Relaxed surfaces of BiPd2Te2 (P63/mmc)

Miller indices refer to the conventional cell with roughly a = 4.2 Å, c = 16.2 Å. A slab's termination, or an adsorbate's site, needn't be the most stable one. Unless it was free, the lattice is the bulk crystal's, which may come from another functional.

A (0001) slab (2 Bi, 4 Pd and 4 Te atoms), relaxed in RPBE:
10
Lattice="4.2175 0 0 -2.1087 3.6524 0 0 0 27.8906" pbc="T T F"
Te 2.109 1.217 7.032
Pd 0 0 8.199
Bi 0 2.435 9.732
Pd 0 0 11.274
Te 2.109 1.217 12.476
Te 0 2.435 15.414
Pd 0 0 16.617
Bi 2.109 1.217 18.158
Pd 0 0 19.692
Te 0 2.435 20.859

A (0001) slab with O added as an adsorbate (6 Bi, 1 O, 12 Pd and 12 Te atoms), relaxed in RPBE with the first 21 atoms held:
31
Lattice="0 7.3049 0 -6.3262 3.6524 0 0 0 27.8906" pbc="T T F"
Te -2.109 1.217 5.782
Te -4.217 4.87 5.782
Te 0 4.87 5.782
Pd 0 0 6.949
Pd -2.109 3.652 6.949
Pd -4.217 7.305 6.949
Bi -4.217 2.435 8.482
Bi 0 2.435 8.482
Bi -2.109 6.087 8.482
Pd 0 0 10.024
Pd -2.109 3.652 10.024
Pd -4.217 7.305 10.024
Te -2.109 1.217 11.226
Te -4.217 4.87 11.226
Te 0 4.87 11.226
Te -4.217 2.435 14.164
Te 0 2.435 14.164
Te -2.109 6.087 14.164
Pd 0 0 15.367
Pd -2.109 3.652 15.367
Pd -4.217 7.305 15.367
Bi -4.235 4.86 16.842
Bi -2.064 1.237 16.935
Bi -6.287 8.551 16.935
Pd -6.184 3.734 18.447
Pd -2.109 3.727 18.403
Pd -4.153 7.268 18.403
Te -4.133 2.398 19.609
Te -6.316 6.179 19.609
Te -2.67 5.763 20.04
O -1.023 6.714 20.203

A (0001) slab with O added as an adsorbate (6 Bi, 1 O, 12 Pd and 12 Te atoms), relaxed in RPBE with the first 21 atoms held:
31
Lattice="0 7.3049 0 -6.3262 3.6524 0 0 0 27.8906" pbc="T T F"
Te -2.109 1.217 5.782
Te -4.217 4.87 5.782
Te 0 4.87 5.782
Pd 0 0 6.949
Pd -2.109 3.652 6.949
Pd -4.217 7.305 6.949
Bi -4.217 2.435 8.482
Bi 0 2.435 8.482
Bi -2.109 6.087 8.482
Pd 0 0 10.024
Pd -2.109 3.652 10.024
Pd -4.217 7.305 10.024
Te -2.109 1.217 11.226
Te -4.217 4.87 11.226
Te 0 4.87 11.226
Te -4.217 2.435 14.164
Te 0 2.435 14.164
Te -2.109 6.087 14.164
Pd 0 0 15.367
Pd -2.109 3.652 15.367
Pd -4.217 7.305 15.367
Bi -2.084 1.203 16.863
Bi -4.217 4.899 16.863
Bi -0.025 4.855 16.863
Pd -0.009 0.005 18.458
Pd -2.1 3.658 18.458
Pd -4.217 7.294 18.458
Te -4.217 2.435 19.587
Te 0 2.435 19.631
Te -2.109 6.087 19.631
O -4.217 2.435 21.429

A (0001) slab with O added as an adsorbate (6 Bi, 1 O, 12 Pd and 12 Te atoms), relaxed in RPBE with the first 21 atoms held:
31
Lattice="0 7.3049 0 -6.3262 3.6524 0 0 0 27.8906" pbc="T T F"
Te -2.109 1.217 5.782
Te -4.217 4.87 5.782
Te 0 4.87 5.782
Pd 0 0 6.949
Pd -2.109 3.652 6.949
Pd -4.217 7.305 6.949
Bi -4.217 2.435 8.482
Bi 0 2.435 8.482
Bi -2.109 6.087 8.482
Pd 0 0 10.024
Pd -2.109 3.652 10.024
Pd -4.217 7.305 10.024
Te -2.109 1.217 11.226
Te -4.217 4.87 11.226
Te 0 4.87 11.226
Te -4.217 2.435 14.164
Te 0 2.435 14.164
Te -2.109 6.087 14.164
Pd 0 0 15.367
Pd -2.109 3.652 15.367
Pd -4.217 7.305 15.367
Bi -4.222 4.867 16.717
Bi -0.008 4.817 17.028
Bi -2.159 8.542 17.028
Pd -6.256 3.693 18.336
Pd -2.269 3.745 18.452
Pd -4.217 7.12 18.452
Te -1.995 6.153 19.646
Te -4.255 2.853 19.972
Te -5.983 5.846 19.972
O -4.747 4.564 21.004

A (0001) slab (6 Bi, 12 Pd and 12 Te atoms), relaxed in RPBE with the first 21 atoms held:
30
Lattice="0 7.3049 0 -6.3262 3.6524 0 0 0 27.8906" pbc="T T F"
Te -2.109 1.217 5.782
Te -4.217 4.87 5.782
Te 0 4.87 5.782
Pd 0 0 6.949
Pd -2.109 3.652 6.949
Pd -4.217 7.305 6.949
Bi -4.217 2.435 8.482
Bi 0 2.435 8.482
Bi -2.109 6.087 8.482
Pd 0 0 10.024
Pd -2.109 3.652 10.024
Pd -4.217 7.305 10.024
Te -2.109 1.217 11.226
Te -4.217 4.87 11.226
Te 0 4.87 11.226
Te -4.217 2.435 14.164
Te 0 2.435 14.164
Te -2.109 6.087 14.164
Pd 0 0 15.367
Pd -2.109 3.652 15.367
Pd -4.217 7.305 15.367
Bi -4.217 4.87 16.898
Bi -0.001 4.87 16.898
Bi -2.109 8.521 16.898
Pd 0 0 18.434
Pd -2.11 3.651 18.433
Pd -4.219 7.305 18.433
Te -0.001 2.435 19.6
Te -2.109 6.087 19.6
Te -4.218 9.739 19.6

A (0001) slab with OH added as an adsorbate (6 Bi, 1 H, 1 O, 12 Pd and 12 Te atoms), relaxed in RPBE with the first 21 atoms held:
32
Lattice="0 7.3049 0 -6.3262 3.6524 0 0 0 27.8906" pbc="T T F"
Te -2.109 1.217 5.782
Te -4.217 4.87 5.782
Te 0 4.87 5.782
Pd 0 0 6.949
Pd -2.109 3.652 6.949
Pd -4.217 7.305 6.949
Bi -4.217 2.435 8.482
Bi 0 2.435 8.482
Bi -2.109 6.087 8.482
Pd 0 0 10.024
Pd -2.109 3.652 10.024
Pd -4.217 7.305 10.024
Te -2.109 1.217 11.226
Te -4.217 4.87 11.226
Te 0 4.87 11.226
Te -4.217 2.435 14.164
Te 0 2.435 14.164
Te -2.109 6.087 14.164
Pd 0 0 15.367
Pd -2.109 3.652 15.367
Pd -4.217 7.305 15.367
Bi -4.196 4.858 16.876
Bi 0 4.902 16.883
Bi -2.13 8.51 16.876
Pd -2.129 3.66 18.464
Pd -4.197 7.313 18.464
Pd 0 7.29 18.477
Te 0 2.434 19.544
Te -2.109 6.083 19.639
Te -4.218 9.736 19.639
O 0 2.256 21.581
H 0 3.161 21.948

A (0001) slab with OH added as an adsorbate (6 Bi, 1 H, 1 O, 12 Pd and 12 Te atoms), relaxed in RPBE with the first 21 atoms held:
32
Lattice="0 7.3049 0 -6.3262 3.6524 0 0 0 27.8906" pbc="T T F"
Te -2.109 1.217 5.782
Te -4.217 4.87 5.782
Te 0 4.87 5.782
Pd 0 0 6.949
Pd -2.109 3.652 6.949
Pd -4.217 7.305 6.949
Bi -4.217 2.435 8.482
Bi 0 2.435 8.482
Bi -2.109 6.087 8.482
Pd 0 0 10.024
Pd -2.109 3.652 10.024
Pd -4.217 7.305 10.024
Te -2.109 1.217 11.226
Te -4.217 4.87 11.226
Te 0 4.87 11.226
Te -4.217 2.435 14.164
Te 0 2.435 14.164
Te -2.109 6.087 14.164
Pd 0 0 15.367
Pd -2.109 3.652 15.367
Pd -4.217 7.305 15.367
Bi 0 4.865 16.803
Bi -2.133 1.236 16.961
Bi -4.193 4.889 16.961
Pd 0 7.272 18.345
Pd -2.058 3.669 18.474
Pd -4.268 7.322 18.474
Te 0 2.35 19.634
Te -2.036 6.065 19.706
Te -4.291 9.717 19.706
O 0 5.537 20.972
H 0 6.135 21.744
